Relaxed crystal structures

SrPdIn (Pnma), relaxed in r2SCAN:
{"group": "Pnma", "cell": {"a": 7.65, "b": 4.538, "c": 8.61}, "sites": [["Sr", "4c", 0.0334, 0.25, 0.179], ["Pd", "4c", 0.2782, 0.25, 0.877], ["In", "4c", 0.144, 0.25, 0.5626]]}

Tb2Pd2In (P4/mbm), relaxed in r2SCAN:
{"group": "P4/mbm", "cell": {"a": 7.705, "c": 3.702}, "sites": [["Tb", "4g", 0.1743, 0.6743, 0], ["Pd", "4h", 0.3723, 0.8723, 0.5], ["In", "2b", 0, 0, 0.5]]}
